Relaxed structures: amorphous SiO2/HfO2 with an oxide layer of 75% Mg and 25% Sm

Each slab has the added oxide between SiO2 below and HfO2 above. Learned potentials melted, quenched and relaxed it. DFT then relaxed only its middle, for up to 12 steps.

A slab (Hf24Mg6O105Si24Sm2), relaxed in r2SCAN:
161
Lattice="10.5 0 0 0 10.5 0 0 0 28" pbc="T T F"
O 3.771 7.743 5.149
O 9.585 5.311 5.252
O 9.933 0.17 5.427
O 9.465 2.635 5.375
O 1.26 6.575 5.426
O 5.697 9.625 5.429
O 1.648 9.165 5.527
O 7.476 1.032 5.79
Si 2.315 7.725 5.845
O 9.752 8.157 5.805
O 6.062 6.858 5.92
Si 5.131 8.196 5.936
Si 10.224 6.617 5.99
Si 9.016 1.282 6.143
O 4.958 1.707 6.126
Si 0.182 9.459 6.143
Si 9.757 3.975 6.18
Si 6.038 0.501 6.252
O 5.662 4.224 6.494
O 0.708 3.971 6.898
Si 4.71 3.021 7.064
O 3.136 3.356 7.092
Si 5.891 5.716 7.094
O 8.655 4.036 7.369
O 2.402 7.455 7.455
O 4.741 8.423 7.507
O 9.818 6.382 7.562
O 0.458 9.829 7.719
O 6.136 0.165 7.812
O 9.345 1.273 7.764
Si 1.774 3.389 7.963
O 4.539 5.926 7.986
O 7.151 5.95 8.083
Si 8.667 5.42 8.203
Si 3.788 7.325 8.262
O 1.317 1.88 8.394
Si 0.189 0.711 8.552
O 5.104 2.772 8.608
O 2.001 4.345 9.24
Si 5.976 10.323 9.398
O 8.971 5.117 9.729
O 3.692 7.613 9.808
O 6.826 8.987 9.832
O 4.396 10.083 9.765
O 10.425 0.48 10.109
Si 5.371 2.557 10.216
O 6.282 1.186 10.265
O 1.93 9.434 10.525
Mg 5.142 5.583 10.571
Si 3.498 9.053 10.606
Si 1.945 4.899 10.761
O 3.883 2.297 10.904
O 5.984 3.87 10.902
O 0.649 5.874 10.888
O 8.89 7.47 10.895
Si 9.503 5.953 11.008
Si 7.334 8.037 11.115
O 3.308 5.589 11.253
Si 0.865 10.389 11.294
O 6.464 6.687 11.401
O 1.736 3.637 11.814
O 1.766 1.095 12.024
Si 2.818 2.375 12.113
O 3.903 8.728 12.105
O 9.105 5.136 12.338
O 7.288 9.036 12.373
O 0.001 9.835 12.493
Mg 3.088 6.973 12.729
Mg 7.135 4.978 12.942
Mg 0.321 4.631 13.236
O 1.393 6.321 13.452
Mg 8.822 9.434 13.495
O 3.459 2.347 13.573
Sm 5.44 9.229 13.862
O 4.467 7.108 14.132
O 8.968 0.799 14.195
Sm 0.747 0.854 14.266
O 5.387 4.575 14.389
O 0.793 3.196 14.472
O 6.331 1.075 14.569
O 7.618 5.984 14.605
O 7.809 3.264 14.696
O 9.503 7.876 14.667
O 1.612 9.194 14.751
O 3.866 10.494 14.927
Si 7.823 1.64 14.991
Si 4.515 5.789 15.078
Hf 0.889 7.295 15.081
O 7.167 8.659 15.098
Hf 4.549 1.844 15.31
Si 8.077 7.365 15.333
O 2.988 5.513 15.535
Hf 1.638 4.039 16.031
Hf 6.953 4.565 16.054
O 0.284 5.617 16.121
O 1.336 0.826 16.429
O 5.412 6.047 16.447
O 3.246 2.886 16.484
Hf 2.689 9.701 16.475
O 8.139 1.409 16.576
O 5.832 3 16.722
O 1.717 7.881 16.849
O 8.185 6.909 16.892
O 4.386 0.736 17.262
O 4.273 8.598 17.5
O 0.681 3.394 17.666
O 8.171 4.096 17.656
Mg 9.855 5.156 17.825
O 9.738 9.19 18.249
Hf 1.024 1.468 18.305
Hf 7.922 2.224 18.318
Hf 4.398 2.816 18.344
Hf 4.501 6.616 18.309
O 4.129 4.696 18.375
O 6.785 9.609 18.479
O 1.997 9.953 18.468
Hf 8.126 8.122 18.578
Hf 0.954 8.205 18.675
Hf 4.959 10.035 18.721
O 9.648 1.544 19.057
O 6.092 1.674 19.082
O 2.803 1.851 19.128
O 9.845 6.746 19.069
O 6.291 6.91 19.101
O 2.685 6.993 19.148
O 1.007 2.976 20.73
O 4.512 2.975 20.724
O 8.011 2.977 20.727
O 1.012 8.227 20.74
O 4.513 8.228 20.74
O 8.015 8.23 20.742
O 1.011 0.449 20.928
O 4.511 0.448 20.927
O 8.011 0.449 20.935
O 1.013 5.701 20.928
O 4.513 5.701 20.923
O 8.012 5.704 20.929
Hf 2.761 1.565 21.21
Hf 6.261 1.564 21.212
Hf 9.76 1.567 21.216
Hf 2.763 6.818 21.221
Hf 6.262 6.819 21.22
Hf 9.763 6.819 21.222
Hf 1.011 4.23 22.314
Hf 4.511 4.228 22.309
Hf 8.01 4.228 22.312
Hf 1.011 9.483 22.323
Hf 4.511 9.482 22.324
Hf 8.011 9.481 22.327
O 2.761 0.132 22.745
O 6.258 0.13 22.748
O 9.762 0.132 22.749
O 2.762 2.937 22.68
O 6.26 2.934 22.681
O 9.758 2.936 22.687
O 2.763 5.377 22.742
O 6.259 5.376 22.741
O 9.761 5.377 22.742
O 2.761 8.189 22.694
O 6.263 8.186 22.696
O 9.764 8.189 22.698

A slab (Hf24Mg6O105Si24Sm2), relaxed in r2SCAN:
161
Lattice="10.5 0 0 0 10.5 0 0 0 28" pbc="T T F"
O 0.125 0.099 5.093
O 0.422 7.996 5.151
O 2.744 9.601 5.3
O 8.546 9.056 5.397
O 8.246 1.367 5.518
Si 1.164 9.407 5.559
O 7.656 3.997 5.702
O 8.871 6.288 5.661
Si 9.131 0.048 5.8
Si 9.46 7.758 5.881
O 6.388 6.367 6.237
O 4.395 0.877 6.25
O 4.925 8.612 6.315
Si 7.702 5.45 6.436
Si 7.792 2.586 6.507
Si 3.871 9.848 6.485
O 3.899 6.18 6.958
Si 5.206 7.167 6.998
O 3.931 3.467 7.061
O 6.352 2.299 7.161
O 1.158 9.436 7.171
Si 4.771 2.083 7.293
O 9.299 10.493 7.43
O 9.624 7.905 7.516
O 8.867 2.793 7.719
Si 3.706 4.853 7.893
O 7.91 5.144 8.042
Si 10.282 9.322 7.977
O 3.472 9.816 8.073
O 2.251 5.004 8.592
O 5.641 7.363 8.563
O 4.45 1.598 8.806
Si 8.786 3.986 8.83
O 10.31 4.382 9.021
O 4.817 4.933 9.095
Si 3.728 0.288 9.377
O 0.118 8.938 9.556
Si 5.205 6.354 9.749
Si 1.179 4.729 9.759
O 2.375 0.821 10.075
O 7.924 3.721 10.161
O 8.916 7.019 10.268
O 0.935 6.253 10.45
O 3.919 6.988 10.534
Si 10.43 7.605 10.506
O 4.786 10.135 10.457
O 1.811 3.486 10.592
O 6.438 6.261 10.781
O 7.167 8.867 10.891
Si 7.597 7.311 11.128
Si 1.931 1.96 11.211
Si 5.845 9.61 11.541
O 0.431 1.471 11.62
Si 8.454 3.688 11.705
O 9.865 4.387 11.766
O 8.413 2.078 12.027
Si 3.826 7.509 12.058
O 0.003 7.927 12.088
O 2.91 1.819 12.45
O 5.16 8.412 12.403
O 6.574 0.084 12.622
Mg 0.298 5.873 12.564
O 2.635 8.393 12.607
Si 9.752 1.505 12.735
O 7.493 4.5 12.831
O 7.883 7.213 12.775
O 4.012 6.303 13.12
Mg 1.017 9.264 13.15
O 9.793 10.433 13.305
O 1.678 4.859 13.422
Mg 8.248 9.228 13.414
Si 8.06 5.797 13.731
O 9.942 2.352 14.074
Si 3.081 5.283 14.058
Si 6.217 0.475 14.246
O 9.586 5.684 14.154
O 4.114 4.084 14.317
O 4.721 10.398 14.434
Sm 3.57 1.877 14.54
O 6.2 2.068 14.511
Mg 6.01 4.074 14.644
Mg 0.306 4.024 14.729
O 6.97 5.862 14.911
Sm 3.794 8.388 14.903
O 1.739 9.793 14.984
O 7.27 9.948 14.956
Mg 0.423 0.951 15.064
O 1.633 2.556 15.29
O 2.706 6.281 15.29
O 5.672 7.977 16.623
O 5.763 4.219 16.714
O 0.498 4.506 16.747
O 5.799 0.892 16.936
O 3.066 0.97 16.919
O 8.24 4.342 16.932
O 0.581 7.895 16.918
O 8.236 7.875 16.919
O 0.49 0.87 16.968
O 8.295 0.942 16.972
O 3.069 8.106 16.984
O 2.987 4.351 17.109
Hf 7.034 6.146 17.064
Hf 1.772 6.163 17.223
Hf 7.014 9.655 17.159
Hf 6.993 2.585 17.325
Hf 1.74 2.7 17.316
Hf 1.671 9.667 17.265
Hf 4.446 4.373 18.435
Hf 9.622 4.445 18.416
Hf 4.455 7.919 18.439
Hf 9.647 7.874 18.427
Hf 4.398 0.881 18.459
Hf 9.609 0.895 18.492
O 5.56 6.144 18.47
O 0.231 2.711 18.667
O 5.56 2.653 18.745
O 0.283 6.13 18.691
O 0.252 9.633 18.728
O 5.568 9.601 18.654
O 8.236 6.14 18.831
O 3.048 2.6 18.939
O 8.237 2.649 18.933
O 3.035 6.232 18.858
O 8.24 9.649 18.859
O 3.001 9.714 18.9
O 4.155 0.906 20.566
O 9.408 0.907 20.578
O 4.155 4.413 20.571
O 9.407 4.41 20.579
O 4.155 7.906 20.568
O 9.408 7.904 20.578
O 1.629 0.906 20.764
O 6.88 0.907 20.767
O 1.626 4.41 20.758
O 6.881 4.408 20.768
O 1.625 7.903 20.764
O 6.879 7.907 20.77
Hf 2.745 2.659 21.046
Hf 2.743 9.655 21.048
Hf 7.998 2.657 21.058
Hf 2.746 6.157 21.05
Hf 7.997 6.159 21.062
Hf 7.995 9.657 21.06
Hf 0.163 0.905 22.159
Hf 5.406 0.906 22.152
Hf 0.164 4.406 22.159
Hf 5.409 4.407 22.155
Hf 0.161 7.904 22.162
Hf 5.405 7.907 22.156
O 4.113 2.658 22.52
O 9.367 2.657 22.532
O 4.111 6.166 22.529
O 9.365 6.163 22.538
O 4.112 9.658 22.521
O 9.368 9.659 22.531
O 1.31 2.659 22.575
O 6.554 2.657 22.579
O 1.31 6.152 22.582
O 6.553 6.155 22.584
O 1.311 9.654 22.581
O 6.554 9.658 22.584

A slab (Hf24Mg6O105Si24Sm2), relaxed in r2SCAN:
161
Lattice="10.5 0 0 0 10.5 0 0 0 28" pbc="T T F"
O 7.008 1.477 5.061
O 7.602 4.289 5.094
O 7.91 9.407 5.146
O 3.692 1.853 5.261
O 8.846 6.849 5.319
O 3.615 4.779 5.362
O 2.352 7.379 5.437
O 5.194 10.15 5.465
O 0.074 8.82 5.67
Si 6.789 10.482 5.705
Si 7.038 2.917 5.831
O 2.514 9.981 5.763
Si 9.007 8.393 5.872
Si 3.836 0.393 6.015
Si 3.943 3.288 6.016
Si 7.943 5.652 5.966
Si 2.973 6.073 6.184
Si 1.629 8.667 6.157
O 6.534 6.389 6.279
O 5.534 3.272 6.371
O 1.665 5.462 6.935
O 8.116 2.613 6.997
O 2.869 3.189 7.245
O 4.109 6.675 7.19
O 8.678 5.124 7.33
O 6.96 10.434 7.326
O 0.127 3.354 7.549
O 8.649 8.45 7.47
O 3.984 0.674 7.621
Si 5.672 6.67 7.61
Si 1.584 4.051 7.713
Si 9.042 3.619 7.845
O 1.655 8.47 7.784
Si 7.398 9.168 8.246
O 6.181 8.06 8.306
O 5.913 5.393 8.578
Si 4.024 0.526 9.221
O 1.827 4.251 9.315
O 8.785 3.513 9.398
Si 1.413 8.157 9.386
O 2.195 6.769 9.54
O 4.58 9.588 9.575
O 10.289 8.155 9.779
O 7.762 9.183 9.799
O 2.569 0.864 9.947
O 4.966 1.605 10.075
Si 5.708 5.263 10.194
Si 2.521 5.361 10.247
O 4.124 5.107 10.43
O 1.966 9.046 10.617
Si 9.102 8.722 10.7
Mg 5.86 8.805 10.675
O 6.657 4.128 10.792
Si 8.253 3.674 10.917
O 6.173 6.693 10.96
Si 2.339 10.474 11.306
O 9.303 10.182 11.37
O 8.248 2.142 11.465
O 6.548 0.185 11.62
Si 5.15 1.122 11.616
O 1.889 5.409 11.716
O 9.116 4.617 11.813
O 8.482 7.656 11.756
Si 8.108 0.666 11.995
O 3.945 10.435 12.001
Si 7.059 7.042 12.355
O 1.411 0.38 12.513
O 5.15 2.155 12.801
O 6.208 8.357 12.848
Si 2.043 6.29 13.058
O 3.083 7.486 13.114
O 7.238 5.899 13.432
O 0.507 6.869 13.377
Mg 4.306 8.877 13.368
O 8.35 0.433 13.55
Mg 9.187 5.116 13.646
Mg 10.446 0.238 13.781
O 2.349 5.197 14.231
Mg 6.966 9.787 14.354
Mg 4.529 1.499 14.469
Si 0.018 7.457 14.829
O 10.197 9.034 14.846
O 4.979 10.106 14.751
O 8.868 3.591 14.914
Sm 6.418 4.512 15.176
O 9.363 6.402 15.28
O 0.063 1.093 15.57
O 5.137 2.787 15.705
O 4.735 6.014 15.748
Hf 2.706 5.816 16.028
O 1.123 7.162 16.009
O 7.721 9.76 16.091
Hf 9.962 2.873 16.371
O 0.94 4.52 16.74
Hf 9.49 10.021 16.68
Sm 4.784 9.728 17.004
O 3.387 1.152 17.241
O 3.391 7.678 17.224
O 8.87 1.415 17.358
O 8.876 4.482 17.381
O 6.122 4.566 17.405
Hf 10.057 6.115 17.353
O 3.459 4.562 17.514
O 9.295 8.02 17.493
Hf 4.865 2.674 17.727
O 6.125 8.068 17.703
O 5.964 0.897 17.817
Hf 5.027 6.327 17.901
O 1.095 9.734 18.273
O 0.993 2.53 18.455
O 1.175 6.248 18.657
Hf 2.178 0.896 18.791
Hf 1.971 4.235 18.827
Hf 7.61 1.258 18.928
Hf 7.555 4.481 18.939
Hf 7.757 7.913 18.869
Hf 2.254 8.056 18.864
O 6.277 2.878 19.198
O 8.415 9.841 19.243
O 3.454 2.759 19.343
O 6.489 6.227 19.284
O 8.974 6.232 19.287
O 3.517 9.713 19.298
O 3.672 6.449 19.417
O 8.787 2.845 19.476
O 2.374 1.043 21.008
O 7.624 1.026 21.007
O 2.375 4.537 21.001
O 7.624 4.527 21.002
O 2.374 8.045 21.004
O 7.624 8.03 21.005
O 4.903 1.034 21.2
O 10.153 1.036 21.203
O 4.903 4.534 21.197
O 10.153 4.534 21.203
O 4.903 8.037 21.199
O 10.151 8.039 21.204
Hf 3.788 2.785 21.486
Hf 9.039 2.784 21.488
Hf 3.791 6.286 21.483
Hf 9.041 6.283 21.488
Hf 3.787 9.786 21.49
Hf 9.037 9.786 21.491
Hf 1.124 1.039 22.594
Hf 6.373 1.029 22.591
Hf 1.129 4.537 22.589
Hf 6.376 4.529 22.587
Hf 1.126 8.04 22.591
Hf 6.374 8.03 22.59
O 2.422 2.792 22.963
O 5.227 2.782 23.014
O 7.668 2.778 22.96
O 10.478 2.788 23.019
O 2.424 6.289 22.955
O 5.231 6.283 23.011
O 7.673 6.274 22.96
O 10.484 6.288 23.014
O 2.419 9.79 22.964
O 5.226 9.782 23.018
O 7.668 9.775 22.965
O 10.476 9.791 23.02

A slab (Hf24Mg6O105Si24Sm2), relaxed in r2SCAN:
161
Lattice="10.5 0 0 0 10.5 0 0 0 28" pbc="T T F"
O 0.666 5.363 5.006
O 9.705 2.914 5.088
O 4.953 0.424 5.446
O 2.442 7.147 5.375
O 10.183 0.298 5.515
O 7.594 1.298 5.526
O 0.193 8.203 5.612
O 2.316 9.972 5.612
Si 10.303 4.247 5.821
Si 0.956 6.766 5.829
Si 9.18 1.547 5.864
O 4.221 5.457 5.854
O 5.508 2.968 5.981
Si 6.073 1.426 6.128
O 6.653 5.391 6.119
O 4.506 8.368 6.074
Si 0.749 9.684 6.078
Si 3.874 9.891 6.149
O 9.153 5.271 6.28
Si 3.725 6.947 6.311
Si 5.353 4.503 6.498
O 0.578 3.699 7.142
Si 7.882 5.614 7.125
O 0.909 6.389 7.428
O 9.308 1.839 7.463
O 6.154 0.969 7.694
O 0.769 9.697 7.711
O 3.804 10.355 7.713
O 7.91 7.113 7.775
O 3.369 6.848 7.908
O 5.13 4.514 8.12
Si 10.492 2.656 8.238
O 7.689 4.542 8.346
O 1.204 1.643 8.616
Si 2.011 6.292 8.614
Si 4.909 0.551 8.663
Si 0.862 0.103 9.047
Si 6.295 4.646 9.221
O 4.274 1.876 9.302
O 2.445 4.899 9.341
Si 8.354 7.432 9.308
O 9.658 8.407 9.485
O 10.025 3.48 9.565
O 1.409 7.142 9.843
O 5.969 6.047 9.927
O 9.241 6.13 9.891
O 5.396 10.097 9.869
O 10.054 0.315 10.034
O 2.003 9.937 10.018
O 6.193 3.468 10.306
Si 10.394 7.209 10.341
O 7.346 7.976 10.448
Si 4.885 2.555 10.634
Si 2.813 4.751 10.951
Si 10.399 3.665 11.13
Si 6.127 7.126 11.145
O 3.658 3.384 11.241
O 5.006 8.306 11.478
Si 5.174 10.049 11.5
Si 10.123 0.775 11.587
O 5.508 1.407 11.587
O 0.382 2.196 11.61
O 1.276 4.518 11.553
Si 2.16 9.734 11.602
O 3.496 5.929 11.7
O 10.324 7.271 11.936
O 3.581 10.367 12.074
O 9.51 4.226 12.33
O 2.148 8.272 12.278
O 0.873 10.432 12.323
O 8.875 0.67 12.552
O 6.202 6.364 12.55
Mg 7.051 1.357 12.912
O 5.914 10.087 12.99
Mg 4.205 7.064 13.05
Si 0.887 7.617 13.1
Hf 0.608 4.33 13.769
O 7.021 3.059 13.92
Mg 6.098 4.922 13.883
O 1.366 6.346 13.977
O 0.118 8.584 14.13
O 2.363 3.647 14.295
Hf 4.248 10.254 14.296
O 3.594 8.445 14.501
O 10.154 2.554 14.616
Sm 0.322 0.305 14.675
O 2.579 0.798 14.832
O 4.701 6.054 14.896
O 9.786 5.129 15.053
Hf 8.454 3.593 15.198
O 7.215 5.253 15.529
O 5.572 0.268 15.578
Hf 2.643 2.603 15.928
Sm 10.12 7.194 15.928
Hf 3.37 7.044 16.061
O 0.307 9.616 16.589
O 4.342 3.026 16.733
Hf 6.176 6.492 16.657
O 7.595 8.067 16.74
O 4.843 8.335 16.842
O 1.255 3.616 16.92
O 1.586 7.023 16.937
O 8.355 3.124 17.111
Hf 6.056 9.966 17.333
O 4.341 6.138 17.596
O 2.078 1.205 17.675
O 7.785 0.292 17.819
O 9.654 6.443 18.131
Mg 8.545 4.811 18.315
Hf 1.012 10.071 18.324
O 4.932 0.654 18.364
O 7.066 6.074 18.386
Hf 4.678 2.546 18.629
Hf 1.077 2.737 18.642
Hf 8.324 1.911 18.723
Hf 8.173 7.803 18.692
O 10.225 1.107 18.775
Mg 0.955 7.137 18.853
Mg 4.421 7.762 18.859
O 6.518 3.163 19.137
O 2.541 8.749 19.07
O 6.318 8.7 19.146
O 9.769 3.593 19.237
O 9.992 8.789 19.169
O 2.901 3.41 19.251
O 1.108 2.22 20.844
O 4.611 2.217 20.839
O 8.109 2.221 20.839
O 1.117 7.471 20.826
O 4.611 7.469 20.837
O 8.11 7.471 20.83
O 1.116 4.745 21.028
O 4.614 4.745 21.029
O 8.114 4.749 21.027
O 1.114 10 21.023
O 4.615 9.996 21.036
O 8.112 9.999 21.03
Hf 2.864 3.63 21.323
Hf 6.364 3.631 21.318
Hf 9.862 3.633 21.324
Hf 2.863 8.882 21.315
Hf 6.364 8.883 21.32
Hf 9.863 8.886 21.309
Hf 1.113 0.965 22.424
Hf 4.614 0.968 22.425
Hf 8.114 0.97 22.423
Hf 1.116 6.222 22.412
Hf 4.615 6.216 22.42
Hf 8.115 6.221 22.415
O 2.863 2.262 22.799
O 6.361 2.262 22.794
O 9.857 2.266 22.801
O 2.866 5.072 22.844
O 6.364 5.07 22.843
O 9.865 5.076 22.842
O 2.858 7.514 22.79
O 6.367 7.511 22.792
O 9.865 7.517 22.78
O 2.86 10.319 22.843
O 9.866 10.322 22.84
O 6.366 10.32 22.851

A slab (Hf24Mg6O105Si24Sm2), relaxed in r2SCAN:
161
Lattice="10.5 0 0 0 10.5 0 0 0 29" pbc="T T F"
O 9.567 7.525 5.403
O 6.724 8.22 5.382
O 1.742 6.793 5.859
O 4.538 7.1 5.903
Si 8.147 7.855 6.171
Si 5.357 8.448 6.32
Si 0.199 6.823 6.382
O 7.968 3.675 6.552
O 10.166 5.298 6.631
Si 3.17 6.574 6.631
O 4.016 9.436 6.662
O 6.979 1.038 6.844
O 5.403 3.307 6.832
O 3.407 5.007 6.883
O 7.877 6.436 7.016
O 8.493 9.266 6.953
Si 6.842 2.643 7.18
Si 8.683 5.002 7.237
O 6.141 8.973 7.677
Si 7.304 10.127 7.665
Si 4.506 4.257 7.799
O 0.11 7.643 7.784
O 3.148 7.397 8.036
Si 3.329 9.028 8.111
O 1.824 9.548 8.36
O 5.345 5.358 8.712
O 6.963 2.756 8.79
O 3.683 3.305 8.81
O 8.854 4.557 8.811
Si 0.592 8.653 8.947
O 7.638 0.006 9.192
O 9.391 1.949 9.437
O 4.172 9.455 9.427
O 10.077 9.801 9.431
Si 8.348 3.206 9.521
Si 9.048 0.43 9.928
O 0.837 7.644 10.173
Si 5.264 5.645 10.312
Si 4.063 2.894 10.354
O 4.632 7.094 10.461
O 5.253 1.915 10.577
Si 4.448 8.654 10.857
O 2.735 2.245 11.003
O 8.168 3.694 11.035
O 4.438 4.419 11.005
O 6.703 5.818 11.123
Mg 6.236 0.634 11.447
O 9.527 6.017 11.417
O 8.5 0.522 11.499
Si 0.242 7.119 11.572
O 5.632 9.347 11.631
Si 8.119 5.178 11.697
O 3.093 8.454 11.876
O 0.818 0.721 12.067
O 1.506 6.314 12.278
Si 1.991 1.76 12.361
O 10.364 8.396 12.474
Si 8.594 1.464 12.941
Si 2.83 7.154 12.93
Mg 1.575 9.608 12.874
O 6.968 1.883 12.958
O 9.549 2.689 13.095
O 1.859 3.17 13.162
O 4.112 6.227 13.186
O 2.93 0.655 13.336
O 7.932 5.152 13.272
Mg 6.007 5.603 13.406
Mg 8.866 9.095 13.467
Mg 3.376 4.32 13.783
Sm 0.041 4.485 13.834
O 5.318 3.851 14.022
O 8.755 0.381 14.126
O 2.154 8.003 14.155
Si 6.173 2.487 14.315
O 5.126 1.29 14.614
O 7.999 7.839 14.576
O 2.109 5.374 14.825
Si 3.617 0.791 14.85
O 2.748 2.067 15.443
O 9.997 6.224 15.433
O 7.272 2.652 15.478
O 0.301 3.437 15.796
Hf 1.411 6.917 15.776
Si 9.005 7.531 15.763
O 3.534 10.011 15.779
Mg 8.887 1.423 15.916
O 10.297 8.587 15.852
Si 1.289 2.187 16.134
O 0.342 0.889 16.159
O 8.26 7.71 17.215
O 1.996 8.125 17.31
O 8.992 2.655 17.545
Sm 6.958 3.962 17.505
O 8.706 10.482 17.538
O 1.788 2.809 17.614
O 4.939 2.828 17.568
O 5.031 5.429 17.611
O 1.699 5.504 17.569
O 5.344 8.152 17.593
Hf 0.219 9.629 17.632
O 5.434 0.153 17.739
O 8.886 5.268 17.702
Hf 3.703 9.448 17.807
O 1.937 0.101 17.893
Hf 10.453 4.08 17.997
Hf 6.989 9.321 18.049
Hf 3.515 4.142 18.072
O 10.456 7.943 18.882
Hf 8.711 6.659 19.143
Hf 5.277 6.76 19.134
Hf 8.773 1.458 19.187
Hf 5.248 1.573 19.183
Hf 1.757 6.871 19.158
Hf 1.804 1.514 19.315
O 7.027 2.574 19.257
O 3.496 7.939 19.322
O 10.495 0.147 19.548
O 0.059 2.705 19.496
O 7.08 7.942 19.473
O 3.629 0.165 19.635
O 3.457 2.743 19.563
O 0.06 5.448 19.642
O 3.455 5.421 19.645
O 6.989 5.438 19.573
O 7.12 0.095 19.667
O 1.777 1.302 21.311
O 5.289 1.303 21.308
O 8.782 1.308 21.308
O 1.785 6.551 21.303
O 5.28 6.553 21.306
O 8.781 6.556 21.303
O 1.783 4.022 21.499
O 5.282 4.024 21.496
O 8.782 4.029 21.503
O 1.78 9.274 21.5
O 5.281 9.275 21.505
O 8.781 9.279 21.499
Hf 0.033 5.14 21.786
Hf 3.532 5.14 21.786
Hf 7.031 5.142 21.786
Hf 0.031 10.394 21.792
Hf 3.531 10.388 21.791
Hf 7.031 10.394 21.793
Hf 1.781 2.555 22.894
Hf 5.282 2.556 22.89
Hf 8.781 2.556 22.895
Hf 1.78 7.801 22.889
Hf 5.28 7.803 22.892
Hf 8.78 7.806 22.888
O 0.029 1.26 23.269
O 3.533 1.259 23.261
O 7.035 1.261 23.268
O 0.032 3.703 23.317
O 3.532 3.701 23.316
O 7.029 3.704 23.315
O 0.033 6.51 23.257
O 3.531 6.507 23.261
O 7.03 6.51 23.26
O 3.528 8.95 23.319
O 0.029 8.951 23.316
O 7.031 8.952 23.318

A slab (Hf24Mg6O105Si24Sm2), relaxed in r2SCAN:
161
Lattice="10.5 0 0 0 10.5 0 0 0 28" pbc="T T F"
O 8.241 4.316 5.044
O 5.349 4.508 5.176
O 0.232 5.026 5.163
O 10.277 2.437 5.565
O 2.716 5.594 5.577
O 0.695 7.567 5.633
Si 9.689 3.949 5.749
O 0.072 10.287 5.812
Si 6.854 4.629 5.858
O 8.18 1.117 6.005
Si 1.188 6.043 5.98
O 2.595 9.152 5.992
Si 3.985 4.705 6.102
O 5.634 1.477 6.225
O 3.477 3.138 6.34
Si 0.996 9.025 6.3
Si 9.772 1.103 6.364
O 6.851 6.189 6.368
O 5.046 8.304 6.805
Si 7.044 1.832 6.92
Si 4.295 1.884 7.037
O 6.988 3.467 7.01
Si 3.743 9.258 7.141
Si 5.669 6.847 7.307
O 3.729 0.395 7.355
O 9.613 4.097 7.376
O 4.532 5.652 7.352
O 0.929 5.877 7.591
O 0.747 9.041 7.911
O 9.845 1.242 8.015
O 7.288 1.22 8.416
O 4.702 2.615 8.422
Si 10.188 5.199 8.415
O 3.22 8.6 8.534
O 8.946 6.193 8.699
O 6.398 7.083 8.733
Si 8.747 1.153 9.182
Si 1.72 9.122 9.19
Si 7.722 6.72 9.581
O 1.934 0.044 9.798
O 0.448 4.751 9.767
Si 4.391 2.914 9.998
O 9.151 10.342 10.014
O 8.894 2.401 10.223
O 3.01 3.804 10.175
O 8.345 8.001 10.301
O 0.626 8.377 10.25
O 5.715 3.586 10.584
Si 9.625 8.918 10.623
O 7.383 5.612 10.676
Si 1.562 4.214 10.802
O 4.093 1.556 10.968
O 0.911 2.712 11.13
Mg 2.01 1.112 11.246
Si 6.137 4.914 11.447
Si 9.788 2.697 11.539
O 4.883 5.824 11.712
O 1.576 5.156 12.131
O 9.577 9.027 12.245
O 9.527 4.054 12.29
O 9.741 1.38 12.506
Si 4.273 1.237 12.607
O 6.839 4.54 12.879
O 6.898 8.617 12.918
O 2.775 0.739 13.025
O 5.284 0.05 13.121
O 4.679 2.624 13.271
Si 8.467 8.785 13.392
Mg 4.649 6.005 13.554
Si 5.543 9.021 13.735
Si 1.598 4.844 13.769
Sm 8.744 5.322 13.834
O 4.341 7.973 13.807
O 1.774 3.27 13.908
Si 9.247 1.262 14.042
Mg 6.301 3.244 14.182
O 8.808 7.477 14.219
O 8.547 10.241 14.236
O 8.007 2.214 14.407
O 2.892 5.637 14.39
Mg 1.693 0.333 14.608
O 0.371 5.338 14.799
O 0.029 1.404 15.006
Mg 6.861 0.589 15.112
O 5.508 4.991 15.13
Sm 3.473 2.982 15.244
Mg 2.869 7.536 15.154
O 1.491 9.027 15.241
O 6.001 9.283 15.288
O 5.635 2.041 15.608
O 2.337 1.118 16.362
O 1.756 3.758 16.843
O 1.816 6.977 16.826
O 4.373 7.324 16.843
O 9.718 3.652 16.928
Hf 0.555 8.756 16.933
O 7.221 0.355 17.011
Hf 0.534 1.977 17.03
Hf 0.498 5.395 17.05
Hf 5.526 5.446 17.03
O 9.76 7.162 16.978
O 10.119 0.077 17.171
O 4.353 3.664 17.236
O 4.703 0.173 17.342
Hf 5.794 8.925 17.343
O 6.9 6.892 17.417
Hf 5.835 1.994 17.583
O 6.88 4.007 17.57
O 2.015 9.086 18.306
Hf 8.535 0.177 18.525
Hf 3.105 0.32 18.489
Hf 3.096 7.196 18.502
Hf 8.528 3.553 18.578
Hf 2.921 3.737 18.626
Hf 8.502 7.311 18.567
O 1.874 1.941 18.713
O 7.285 9.004 18.716
O 1.777 5.45 18.761
O 7.333 1.894 18.949
O 9.817 1.946 18.917
O 9.466 5.424 18.927
O 4.416 5.551 18.936
O 4.479 8.789 19.018
O 9.778 8.871 19.015
O 4.411 1.977 19.09
O 3.303 0.184 20.67
O 8.553 0.186 20.672
O 3.305 3.69 20.672
O 8.555 3.683 20.672
O 3.304 7.185 20.671
O 8.554 7.187 20.671
O 0.581 0.183 20.868
O 5.834 0.186 20.868
O 0.585 3.685 20.868
O 5.833 3.685 20.869
O 0.583 7.181 20.868
O 5.833 7.187 20.867
Hf 4.721 1.934 21.152
Hf 9.97 1.935 21.154
Hf 4.719 5.436 21.155
Hf 9.97 5.432 21.155
Hf 4.719 8.936 21.154
Hf 9.969 8.932 21.154
Hf 2.056 0.183 22.255
Hf 7.307 0.185 22.259
Hf 2.057 3.684 22.258
Hf 7.307 3.684 22.258
Hf 2.057 7.182 22.258
Hf 7.305 7.185 22.257
O 3.353 1.936 22.623
O 8.604 1.938 22.629
O 3.353 5.438 22.63
O 8.601 5.436 22.626
O 3.354 8.934 22.628
O 8.604 8.935 22.63
O 0.912 1.935 22.681
O 6.161 1.934 22.683
O 0.91 5.433 22.684
O 6.16 5.436 22.682
O 0.912 8.933 22.678
O 6.162 8.937 22.681
